Relaxed structures: Fm-3m MgO(100) on P4/nmm BiOF(001)

8 cells of MgO(100) on 5 of BiOF(001), with [010] along [120]; the film is strained by −0.4% and −0.4% in the plane and +0.4% along its normal. The learned potential PET-MAD placed the film on the substrate, for up to three pairs of terminations. DFT then relaxed up to 6 Å on each side of the interface, with the rest of the substrate held and the rest of the film rigid, and the same atoms of each slab alone.

The interface (30 Bi, 30 F, 72 Mg and 102 O atoms), relaxed in r2SCAN+rVV10:
234
Lattice="3.7289 7.4578 0 -7.4578 3.7289 0 0 0 50.4" pbc="T T F"
F -5.457 3.902 7.301
F -1.728 3.902 7.301
F -5.457 7.631 7.301
F -1.728 7.631 7.301
F 2.001 7.631 7.301
Bi -0.102 1.746 8.125
Bi -3.831 5.475 8.125
Bi -0.102 5.475 8.125
Bi -3.831 9.204 8.125
Bi -0.102 9.204 8.125
O -1.885 1.847 9.433
O -3.744 3.707 9.432
O -0.016 3.707 9.432
O -5.613 5.576 9.433
O -1.885 5.576 9.433
O 1.844 5.576 9.433
O -3.744 7.436 9.432
O -0.016 7.436 9.432
O 3.713 7.435 9.432
O -1.885 9.305 9.433
Bi -5.639 3.669 10.721
Bi -1.91 3.669 10.721
Bi 1.819 3.669 10.721
Bi -1.91 7.398 10.721
Bi 1.819 7.398 10.721
F -3.68 1.938 11.594
F 0.049 1.938 11.594
F -3.68 5.666 11.594
F 0.049 5.666 11.594
F -3.68 9.395 11.594
F -5.593 3.729 13.475
F -1.864 3.729 13.475
F 1.864 3.729 13.475
F -1.864 7.458 13.475
F 1.864 7.458 13.475
Bi -3.729 1.864 14.325
Bi 0 1.864 14.325
Bi -3.729 5.593 14.325
Bi 0 5.593 14.325
Bi -3.729 9.322 14.325
O 0 0 15.622
O -1.864 1.864 15.622
O -3.729 3.729 15.622
O 0 3.729 15.622
O -5.593 5.593 15.622
O -1.864 5.593 15.622
O 1.864 5.593 15.622
O -3.729 7.458 15.622
O 0 7.458 15.622
O -1.864 9.322 15.622
Bi -5.593 3.729 16.919
Bi -1.864 3.729 16.919
Bi 1.864 3.729 16.919
Bi -1.864 7.458 16.919
Bi 1.864 7.458 16.919
F -3.729 1.864 17.769
F 0 1.864 17.769
F -3.729 5.593 17.769
F 0 5.593 17.769
F -3.729 9.322 17.769
F -1.994 3.629 19.633
F -5.526 3.704 19.647
F 1.658 7.534 19.635
F 1.813 3.744 19.665
F -1.873 7.614 19.65
Bi -3.792 1.909 20.435
Bi -0.032 1.933 20.508
Bi -0.055 5.634 20.513
Bi -3.808 5.669 20.526
Bi -3.806 9.364 20.533
O -1.889 1.869 21.756
O -0.115 3.742 21.761
O -3.766 3.799 21.789
O -5.617 5.606 21.792
O 1.751 5.689 21.765
O -0.111 7.474 21.789
O -3.76 7.558 21.793
O -1.948 9.403 21.814
O -0.055 0.049 21.862
O -1.949 5.644 21.864
Bi -1.913 3.697 23.049
Bi -5.625 3.812 23.041
Bi -1.962 7.523 23.048
Bi 1.739 7.502 23.052
Bi 1.758 3.812 23.346
F -3.642 1.895 23.708
F 0.335 1.964 24.027
F -0.112 5.204 24.028
F -3.867 6.195 24.071
F -4.366 9.383 24.067
O 1.664 3.858 25.949
Mg 0.663 1.971 26.114
Mg -0.229 4.86 26.113
Mg 2.646 5.752 26.136
Mg -3.905 6.607 26.141
O -0.221 0.138 26.239
O -1.2 2.957 26.195
O -4.896 4.748 26.225
O -2.066 5.733 26.245
O 0.738 6.721 26.214
O -2.956 8.507 26.247
Mg -2.108 1.102 26.333
Mg -3.039 3.856 26.346
O -3.958 2.013 26.379
Mg -5.801 2.913 26.363
Mg -1.123 7.618 26.358
Mg -0.223 0.145 28.341
O 0.713 2.028 28.307
Mg -1.133 2.957 28.334
Mg 1.647 3.868 28.317
Mg -4.898 4.82 28.343
O -0.193 4.8 28.306
Mg -2.077 5.734 28.344
O 2.577 5.714 28.312
O -3.966 6.665 28.315
Mg 0.734 6.652 28.339
Mg -3.03 8.513 28.349
O -2.071 1.08 28.383
Mg -3.948 2.009 28.412
O -5.828 2.941 28.397
O -3.013 3.885 28.388
O -1.145 7.586 28.396
Mg 0.711 2.013 30.45
O 1.645 3.872 30.446
Mg -0.214 4.804 30.45
O -0.222 0.145 30.455
Mg -2.078 1.076 30.462
O -3.948 2.009 30.475
Mg -5.821 2.942 30.465
O -1.145 2.946 30.454
Mg -3.015 3.879 30.464
O -4.887 4.812 30.457
O -2.083 5.736 30.456
Mg 2.577 5.732 30.451
Mg -3.953 6.668 30.451
O 0.719 6.662 30.456
Mg -1.151 7.594 30.465
O -3.023 8.527 30.458
Mg -0.22 0.144 32.563
O -2.084 1.076 32.563
Mg -3.949 2.008 32.563
O 0.712 2.008 32.563
O -5.813 2.94 32.563
Mg -1.152 2.94 32.563
O -3.017 3.873 32.563
Mg 1.645 3.873 32.563
Mg -4.881 4.805 32.563
O -0.22 4.805 32.563
Mg -2.084 5.737 32.563
O 2.577 5.737 32.563
O -3.949 6.669 32.563
Mg 0.712 6.669 32.563
O -1.152 7.601 32.563
Mg -3.017 8.534 32.563
O -0.22 0.144 34.665
Mg -2.084 1.076 34.665
O -3.949 2.008 34.665
Mg 0.712 2.008 34.665
Mg -5.813 2.94 34.665
O -1.152 2.94 34.665
Mg -3.017 3.873 34.665
O 1.645 3.873 34.665
O -4.881 4.805 34.665
Mg -0.22 4.805 34.665
O -2.084 5.737 34.665
Mg 2.577 5.737 34.665
Mg -3.949 6.669 34.665
O 0.712 6.669 34.665
Mg -1.152 7.601 34.665
O -3.017 8.534 34.665
Mg -0.22 0.144 36.766
O -2.084 1.076 36.766
Mg -3.949 2.008 36.766
O 0.712 2.008 36.766
O -5.813 2.94 36.766
Mg -1.152 2.94 36.766
O -3.017 3.873 36.766
Mg 1.645 3.873 36.766
Mg -4.881 4.805 36.766
O -0.22 4.805 36.766
Mg -2.084 5.737 36.766
O 2.577 5.737 36.766
O -3.949 6.669 36.766
Mg 0.712 6.669 36.766
O -1.152 7.601 36.766
Mg -3.017 8.534 36.766
O -0.222 0.143 38.853
Mg -2.087 1.075 38.87
O -3.951 2.008 38.853
Mg 0.71 2.007 38.87
Mg -5.816 2.94 38.87
O -1.154 2.94 38.853
Mg -3.019 3.872 38.87
O 1.643 3.872 38.853
O -4.883 4.805 38.853
Mg -0.222 4.804 38.87
O -2.086 5.737 38.853
Mg 2.574 5.736 38.87
Mg -3.951 6.669 38.87
O 0.71 6.669 38.853
Mg -1.154 7.601 38.87
O -3.018 8.534 38.853
O -2.087 1.076 40.95
O 0.709 2.008 40.95
O -5.816 2.94 40.95
O -3.02 3.872 40.95
O -0.223 4.804 40.95
O 2.574 5.737 40.95
O -3.952 6.669 40.95
O -1.155 7.601 40.95
Mg -0.223 0.143 40.968
Mg -3.952 2.008 40.968
Mg -1.155 2.94 40.968
Mg 1.642 3.872 40.968
Mg -4.884 4.804 40.968
Mg -2.087 5.737 40.968
Mg 0.709 6.669 40.968
Mg -3.02 8.533 40.968
O -0.223 0.143 43.076
Mg -2.088 1.075 43.061
O -3.952 2.008 43.076
Mg 0.709 2.008 43.061
Mg -5.817 2.94 43.061
O -1.155 2.94 43.076
Mg -3.02 3.872 43.061
O 1.642 3.872 43.076
O -4.884 4.805 43.076
Mg -0.223 4.804 43.061
O -2.087 5.737 43.076
Mg 2.573 5.737 43.061
Mg -3.952 6.669 43.061
O 0.709 6.669 43.076
Mg -1.155 7.601 43.061
O -3.02 8.534 43.076

The strained slab of Fm-3m MgO(100) alone (72 Mg and 72 O atoms), relaxed in r2SCAN+rVV10:
144
Lattice="3.7289 7.4578 0 -7.4578 3.7289 0 0 0 30.24" pbc="T T F"
O -0.312 0.207 6.678
Mg -2.177 1.139 6.718
O -4.041 2.071 6.678
Mg 0.62 2.072 6.718
Mg -5.906 3.004 6.718
O -1.244 3.004 6.678
Mg -3.109 3.936 6.718
O 1.552 3.936 6.678
O -4.973 4.868 6.678
Mg -0.312 4.868 6.718
O -2.177 5.8 6.678
Mg 2.484 5.801 6.718
Mg -4.041 6.733 6.718
O 0.62 6.733 6.678
Mg -1.245 7.665 6.718
O -3.109 8.597 6.678
Mg -0.312 0.207 8.803
O -2.176 1.139 8.81
Mg -4.041 2.072 8.803
O 0.62 2.071 8.81
O -5.905 3.004 8.81
Mg -1.244 3.004 8.803
O -3.109 3.936 8.81
Mg 1.552 3.936 8.803
Mg -4.973 4.868 8.803
O -0.312 4.868 8.81
Mg -2.176 5.801 8.803
O 2.485 5.8 8.81
O -4.041 6.733 8.81
Mg 0.62 6.733 8.803
O -1.244 7.665 8.81
Mg -3.109 8.597 8.803
O -0.312 0.207 10.913
Mg -2.176 1.139 10.914
O -4.041 2.072 10.913
Mg 0.62 2.071 10.914
Mg -5.905 3.004 10.914
O -1.244 3.004 10.913
Mg -3.109 3.936 10.914
O 1.553 3.936 10.913
O -4.973 4.868 10.913
Mg -0.312 4.868 10.914
O -2.176 5.801 10.913
Mg 2.485 5.8 10.914
Mg -4.041 6.733 10.914
O 0.62 6.733 10.913
Mg -1.244 7.665 10.914
O -3.109 8.597 10.913
Mg -0.312 0.207 13.019
O -2.176 1.139 13.019
Mg -4.041 2.071 13.019
O 0.621 2.071 13.019
O -5.905 3.004 13.019
Mg -1.244 3.004 13.019
O -3.108 3.936 13.019
Mg 1.553 3.936 13.019
Mg -4.973 4.868 13.019
O -0.312 4.868 13.019
Mg -2.176 5.8 13.019
O 2.485 5.8 13.019
O -4.041 6.733 13.019
Mg 0.621 6.733 13.019
O -1.244 7.665 13.019
Mg -3.108 8.597 13.019
O -0.312 0.207 15.12
Mg -2.176 1.139 15.12
O -4.041 2.071 15.12
Mg 0.621 2.071 15.12
Mg -5.905 3.004 15.12
O -1.244 3.004 15.12
Mg -3.108 3.936 15.12
O 1.553 3.936 15.12
O -4.973 4.868 15.12
Mg -0.312 4.868 15.12
O -2.176 5.8 15.12
Mg 2.485 5.8 15.12
Mg -4.041 6.733 15.12
O 0.621 6.733 15.12
Mg -1.244 7.665 15.12
O -3.108 8.597 15.12
Mg -0.312 0.207 17.222
O -2.176 1.139 17.222
Mg -4.041 2.071 17.222
O 0.621 2.071 17.222
O -5.905 3.004 17.222
Mg -1.244 3.004 17.222
O -3.108 3.936 17.222
Mg 1.553 3.936 17.222
Mg -4.973 4.868 17.222
O -0.312 4.868 17.222
Mg -2.176 5.8 17.222
O 2.485 5.8 17.222
O -4.041 6.733 17.222
Mg 0.621 6.733 17.222
O -1.244 7.665 17.222
Mg -3.108 8.597 17.222
O -0.314 0.207 19.308
Mg -2.179 1.139 19.326
O -4.042 2.071 19.308
Mg 0.618 2.071 19.326
Mg -5.907 3.003 19.326
O -1.246 3.003 19.308
Mg -3.111 3.935 19.326
O 1.551 3.936 19.308
O -4.975 4.868 19.308
Mg -0.314 4.868 19.326
O -2.178 5.8 19.308
Mg 2.483 5.8 19.326
Mg -4.043 6.732 19.326
O 0.619 6.732 19.308
Mg -1.246 7.664 19.326
O -3.11 8.597 19.308
Mg -0.315 0.207 21.424
O -2.179 1.139 21.405
Mg -4.044 2.071 21.424
O 0.617 2.071 21.405
O -5.908 3.003 21.405
Mg -1.247 3.003 21.424
O -3.112 3.936 21.405
Mg 1.55 3.936 21.424
Mg -4.976 4.868 21.424
O -0.315 4.868 21.405
Mg -2.179 5.8 21.424
O 2.482 5.8 21.405
O -4.044 6.732 21.405
Mg 0.617 6.732 21.424
O -1.247 7.665 21.405
Mg -3.111 8.597 21.424
O -0.315 0.207 23.532
Mg -2.179 1.139 23.516
O -4.044 2.071 23.532
Mg 0.617 2.071 23.516
Mg -5.908 3.003 23.516
O -1.247 3.003 23.532
Mg -3.112 3.935 23.516
O 1.55 3.936 23.532
O -4.976 4.868 23.532
Mg -0.315 4.868 23.516
O -2.179 5.8 23.532
Mg 2.482 5.8 23.516
Mg -4.044 6.732 23.516
O 0.618 6.732 23.532
Mg -1.247 7.664 23.516
O -3.111 8.597 23.532
